Relaxed structures: Ti(0001) on YF3(010) (β-YF3 structure)

The metal film is strained to fit the substrate, and the learned potential PET-MAD placed it. DFT then relaxed the substrate's upper half and the film's two nearest planes, with the rest of the film rigid.

The substrate's slab alone (72 F and 24 Y atoms), relaxed in r2SCAN+rVV10:
96
Lattice="4.3468 6.3644 0 -8.6937 6.3644 0 0 0 32.8489" pbc="T T F"
F -0.607 1.011 5.5
F -1.57 4.194 5.5
F 2.777 4.194 5.5
F -4.954 7.376 5.5
F -0.607 7.376 5.5
F -1.57 10.558 5.5
F -3.895 3.318 6.714
F 0.452 3.318 6.714
F -6.976 6.5 6.714
F -2.629 6.5 6.714
F 1.718 6.5 6.714
F -3.895 9.683 6.714
Y -1.827 2.38 6.757
Y -4.697 5.563 6.757
Y -0.35 5.563 6.757
Y -6.174 8.745 6.757
Y -1.827 8.745 6.757
Y -4.697 11.927 6.757
F -0.559 1.054 8.074
F -1.617 4.236 8.074
F 2.73 4.236 8.074
F -4.906 7.418 8.074
F -0.559 7.418 8.074
F -1.617 10.6 8.074
F -2.703 2.139 8.891
F -3.82 5.321 8.892
F 0.527 5.321 8.892
F -7.05 8.503 8.891
F -2.703 8.503 8.891
F -3.82 11.685 8.892
Y 0.281 0.831 10.19
F -0.378 3.042 10.198
Y -2.457 4.013 10.19
Y 1.89 4.013 10.19
F -6.144 6.225 10.197
F -1.797 6.225 10.197
F 2.55 6.225 10.197
Y -4.066 7.196 10.19
Y 0.281 7.196 10.19
F -4.725 9.407 10.198
F -0.378 9.407 10.198
Y -2.457 10.378 10.19
F -2.687 2.126 11.468
F -3.833 5.308 11.468
F 0.514 5.308 11.468
F -7.034 8.49 11.468
F -2.687 8.49 11.468
F -3.833 11.672 11.468
F -0.514 1.056 12.332
F -1.66 4.239 12.332
F 2.687 4.238 12.332
F -4.861 7.421 12.332
F -0.514 7.421 12.332
F -1.66 10.603 12.332
Y -1.892 2.349 13.607
F -3.97 3.32 13.6
F 0.376 3.32 13.6
Y -4.63 5.531 13.607
Y -0.283 5.531 13.607
F -6.898 6.502 13.6
F -2.551 6.502 13.6
F 1.796 6.502 13.6
Y -6.239 8.713 13.607
Y -1.892 8.713 13.607
F -3.971 9.684 13.6
Y -4.63 11.895 13.607
F -0.529 1.04 14.906
F -1.647 4.222 14.906
F 2.7 4.222 14.906
F -4.876 7.404 14.906
F -0.53 7.404 14.906
F -1.647 10.586 14.906
F -2.733 2.123 15.72
F -3.791 5.306 15.72
F 0.556 5.306 15.72
F -7.08 8.488 15.72
F -2.733 8.488 15.72
F -3.791 11.67 15.72
Y 0.347 0.795 17.037
Y -2.524 3.978 17.036
Y 1.823 3.978 17.036
Y -4 7.16 17.037
Y 0.347 7.16 17.037
Y -2.524 10.342 17.036
F -0.456 3.04 17.08
F -6.068 6.222 17.08
F -1.721 6.222 17.08
F 2.625 6.222 17.08
F -4.803 9.405 17.08
F -0.456 9.405 17.08
F -2.781 2.165 18.293
F -3.743 5.347 18.293
F 0.603 5.347 18.293
F -7.128 8.529 18.293
F -2.781 8.529 18.293
F -3.743 11.711 18.293

The strained film alone (44 Ti atoms), relaxed in r2SCAN+rVV10:
44
Lattice="4.3468 6.3644 0 -8.6937 6.3644 0 0 0 32.8489" pbc="T T F"
Ti -0.847 1.572 20.647
Ti -3.613 2.729 20.647
Ti 1.524 3.308 20.647
Ti -1.242 4.465 20.647
Ti -4.008 5.622 20.647
Ti 1.129 6.201 20.647
Ti -6.774 6.779 20.647
Ti -1.637 7.358 20.647
Ti -4.403 8.515 20.647
Ti -2.032 10.251 20.647
Ti -4.798 11.408 20.647
Ti 0.815 1.711 22.79
Ti -1.951 2.868 22.79
Ti -4.717 4.025 22.79
Ti 0.42 4.604 22.79
Ti -2.346 5.761 22.79
Ti 2.791 6.34 22.79
Ti -5.113 6.918 22.79
Ti 0.025 7.497 22.79
Ti -2.741 8.654 22.79
Ti -5.508 9.811 22.79
Ti -3.137 11.547 22.79
Ti -0.823 1.611 25.184
Ti -3.59 2.768 25.184
Ti 1.548 3.347 25.184
Ti -1.219 4.504 25.184
Ti -3.985 5.661 25.184
Ti 1.152 6.24 25.184
Ti -6.751 6.818 25.184
Ti -1.614 7.397 25.184
Ti -4.38 8.554 25.184
Ti -2.009 10.29 25.184
Ti -4.775 11.447 25.184
Ti 0.889 1.804 27.497
Ti -1.877 2.961 27.497
Ti -4.643 4.118 27.497
Ti 0.494 4.697 27.497
Ti -2.272 5.854 27.497
Ti 2.865 6.432 27.497
Ti -5.039 7.011 27.497
Ti 0.099 7.59 27.497
Ti -2.668 8.747 27.497
Ti -5.434 9.904 27.497
Ti -3.063 11.64 27.497
